Relaxed surfaces of CoFe3B4 (Amm2)

Miller indices refer to the conventional cell with roughly a = 5.8 Å, b = 2.9 Å, c = 7.5 Å. A slab's termination, or an adsorbate's site, needn't be the most stable one. Unless it was free, the lattice is the bulk crystal's, which may come from another functional.

A (211) slab (24 B, 6 Co and 18 Fe atoms, net moment 38.3 μB), relaxed in r2SCAN with the first 16 atoms held:
48
Lattice="4.022 0 0 -1.8964 7.9782 0 0 0 24.8447" pbc="T T F"
B 2.907 0.299 11.092
B -0.052 4.242 11.05
Co -0.086 2.138 11.213
Fe 1.035 6.112 11.23
Fe -1.011 7.698 11.619
Fe 1.948 3.756 11.664
B 1.917 1.604 11.784
B -0.969 5.574 11.805
B 2.907 2.382 13.04
B -0.052 6.417 13.082
Co 2.873 0.278 13.203
Fe -0.028 4.252 13.22
Fe 1.948 5.838 13.609
Fe 0.885 1.896 13.654
B 1.99 3.714 13.795
B -1.042 7.723 13.774
B 1.046 3.998 7.119
B 2.058 7.89 7.121
Fe 1.016 1.904 7.336
Co 2.031 5.835 7.438
B 3.042 1.316 7.581
B 0.021 5.313 7.609
Fe 3.016 3.469 7.665
Fe 0.02 7.487 7.674
B -0.104 2.141 9.067
B 0.954 6.117 9.053
Fe 3.97 0.003 9.249
Co 1.01 4.043 9.242
Fe 1.937 1.59 9.612
Fe -1.005 5.617 9.688
B 2.995 3.468 9.788
B 0.07 7.455 9.821
B 1.861 0.518 15.023
B 2.914 4.554 15.081
Fe 2.935 2.39 15.235
Co -0.104 6.391 15.177
Fe 3.855 0.023 15.616
Fe 0.899 3.97 15.562
B 0.96 1.85 15.798
B 1.933 5.876 15.794
Co 2.876 4.489 17.122
Fe 1.859 0.484 17.188
B 1.832 2.699 17.228
B -1.134 6.62 17.213
Fe -0.171 2.1 17.506
Fe 0.892 6.127 17.55
B 3.855 0.02 17.746
B 0.809 4.042 17.67

A (001) slab (12 B, 3 Co and 9 Fe atoms, net moment 19.9 μB), relaxed in r2SCAN with the first 8 atoms held:
24
Lattice="2.9239 0 0 0 5.8287 0 0 0 23.8303" pbc="T T F"
Fe 1.462 1.49 10.817
Fe 1.462 4.339 10.817
B 0 0 11.354
B 0 2.914 11.432
B 0 1.426 12.417
B 0 4.403 12.417
Co 1.462 0 12.95
Fe 1.462 2.914 13.013
Fe 0 1.455 7.144
Fe 0 4.374 7.144
B 1.462 0 7.58
B 1.462 2.914 7.566
B 1.462 1.443 8.625
B 1.462 4.386 8.625
Co 0 0 9.24
Fe 0 2.914 9.269
Fe 0 1.487 14.549
Fe 0 4.341 14.549
B 1.462 0 15.106
B 1.462 2.914 15.215
B 1.462 1.448 16.232
B 1.462 4.381 16.232
Co 0 0 16.622
Fe 0 2.914 16.689
